Relaxed structures: Ti5NbAl6

Films of Ti5NbAl6 with (001) faces were cut to different thicknesses. Each has the bulk's composition, and bare surfaces. Indices refer to the conventional cell of the ordered crystal (Immm). On the tetragonal axes of the simpler crystal in which Ti and Nb aren't told apart, (001) is of the type {110}. The in-plane lattice was held at the bulk's, and all atoms relaxed.

Ti5NbAl6 (Immm), relaxed in PBEsol:
{"group": "Immm", "cell": {"a": 3.944, "b": 8.122, "c": 11.879}, "sites": [["Al", "4h", 0, 0.2519, 0.5], ["Al", "8l", 0, 0.249, 0.1675], ["Nb", "2d", 0, 0.5, 0], ["Ti", "2a", 0, 0, 0], ["Ti", "4i", 0, 0, 0.3334], ["Ti", "4j", 0, 0.5, 0.3333]]}

The (001) surface of Ti5NbAl6 (Immm), 5.9 Å film, relaxed in r2SCAN:
12
Lattice="3.9676 0 0 0 8.1732 0 0 0 16.9798" pbc="T T F"
Al 1.984 2.07 6.523
Ti 0 4.087 6.529
Al 1.984 6.103 6.523
Ti 0 0 6.591
Nb 1.984 0 8.49
Al 0 2.079 8.49
Ti 1.984 4.087 8.49
Al 0 6.094 8.49
Ti 0 0 10.389
Al 1.984 2.07 10.457
Ti 0 4.087 10.451
Al 1.984 6.103 10.457

The (001) surface of Ti5NbAl6 (Immm), 5.9 Å film, relaxed in PBEsol:
12
Lattice="3.9439 0 0 0 8.1222 0 0 0 16.9798" pbc="T T F"
Al 1.972 2.055 6.523
Al 1.972 6.068 6.523
Ti 0 0 6.613
Ti 0 4.061 6.558
Nb 1.972 0 8.49
Al 0 2.063 8.49
Ti 1.972 4.061 8.49
Al 0 6.06 8.49
Ti 0 0 10.367
Ti 0 4.061 10.422
Al 1.972 2.055 10.457
Al 1.972 6.068 10.457

The (001) surface of Ti5NbAl6 (Immm), 11.9 Å film, relaxed in r2SCAN:
24
Lattice="3.9676 0 0 0 8.1732 0 0 0 22.9205" pbc="T T F"
Ti 0 0 6.537
Al 1.984 2.067 6.509
Ti 0 4.087 6.514
Al 1.984 6.106 6.509
Al 0 2.068 8.436
Al 0 6.105 8.436
Nb 1.984 0 8.486
Ti 1.984 4.087 8.493
Ti 0 0 10.471
Al 1.984 2.051 10.475
Ti 0 4.087 10.479
Al 1.984 6.122 10.475
Ti 1.984 0 12.442
Al 0 2.035 12.446
Ti 1.984 4.087 12.449
Al 0 6.138 12.446
Ti 0 0 14.428
Nb 0 4.087 14.434
Al 1.984 2.019 14.484
Al 1.984 6.154 14.484
Ti 1.984 0 16.406
Al 0 2.02 16.412
Ti 1.984 4.087 16.383
Al 0 6.153 16.412

The (001) surface of Ti5NbAl6 (Immm), 11.9 Å film, relaxed in PBEsol:
24
Lattice="3.9439 0 0 0 8.1222 0 0 0 22.9205" pbc="T T F"
Al 1.972 2.053 6.528
Al 1.972 6.069 6.528
Ti 0 0 6.583
Ti 0 4.061 6.561
Nb 1.972 0 8.509
Al 0 2.053 8.461
Ti 1.972 4.061 8.514
Al 0 6.069 8.461
Ti 0 0 10.476
Al 1.972 2.037 10.482
Ti 0 4.061 10.483
Al 1.972 6.085 10.482
Ti 1.972 0 12.438
Al 0 2.024 12.439
Ti 1.972 4.061 12.444
Al 0 6.098 12.439
Ti 0 0 14.407
Nb 0 4.061 14.412
Al 1.972 2.008 14.46
Al 1.972 6.114 14.46
Ti 1.972 4.061 16.338
Ti 1.972 0 16.359
Al 0 2.008 16.392
Al 0 6.114 16.392

The (001) surface of Ti5NbAl6 (Immm), 17.8 Å film, relaxed in r2SCAN:
36
Lattice="3.9676 0 0 0 8.1732 0 0 0 28.8612" pbc="T T F"
Ti 0 0 6.52
Al 1.984 2.068 6.492
Ti 0 4.087 6.492
Al 1.984 6.105 6.492
Al 0 2.069 8.416
Al 0 6.104 8.416
Nb 1.984 0 8.463
Ti 1.984 4.087 8.471
Ti 0 0 10.445
Al 1.984 2.051 10.461
Ti 0 4.087 10.459
Al 1.984 6.122 10.461
Ti 1.984 0 12.433
Al 0 2.033 12.436
Ti 1.984 4.087 12.435
Al 0 6.14 12.436
Ti 0 0 14.431
Al 1.984 2.025 14.431
Nb 0 4.087 14.431
Al 1.984 6.148 14.431
Ti 1.984 0 16.428
Al 0 2.033 16.426
Ti 1.984 4.087 16.426
Al 0 6.14 16.426
Ti 0 0 18.416
Al 1.984 2.051 18.4
Ti 0 4.087 18.402
Al 1.984 6.122 18.4
Nb 1.984 0 20.398
Al 0 2.069 20.445
Ti 1.984 4.087 20.39
Al 0 6.104 20.445
Ti 0 0 22.342
Al 1.984 2.068 22.369
Ti 0 4.087 22.369
Al 1.984 6.105 22.369

The (001) surface of Ti5NbAl6 (Immm), 17.8 Å film, relaxed in PBEsol:
36
Lattice="3.9439 0 0 0 8.1222 0 0 0 28.8612" pbc="T T F"
Al 1.972 2.054 6.529
Al 1.972 6.068 6.529
Ti 0 0 6.583
Ti 0 4.061 6.558
Nb 1.972 0 8.503
Al 0 2.054 8.459
Ti 1.972 4.061 8.509
Al 0 6.068 8.459
Ti 0 0 10.466
Al 1.972 2.037 10.486
Ti 0 4.061 10.481
Al 1.972 6.085 10.486
Ti 1.972 0 12.445
Al 0 2.021 12.447
Ti 1.972 4.061 12.445
Al 0 6.101 12.447
Ti 0 0 14.431
Al 1.972 2.014 14.431
Nb 0 4.061 14.431
Al 1.972 6.108 14.431
Ti 1.972 0 16.416
Al 0 2.021 16.414
Ti 1.972 4.061 16.416
Al 0 6.101 16.414
Ti 0 0 18.395
Al 1.972 2.037 18.375
Ti 0 4.061 18.38
Al 1.972 6.085 18.375
Nb 1.972 0 20.358
Al 0 2.054 20.403
Ti 1.972 4.061 20.352
Al 0 6.068 20.403
Ti 0 0 22.278
Al 1.972 2.054 22.332
Ti 0 4.061 22.304
Al 1.972 6.068 22.332
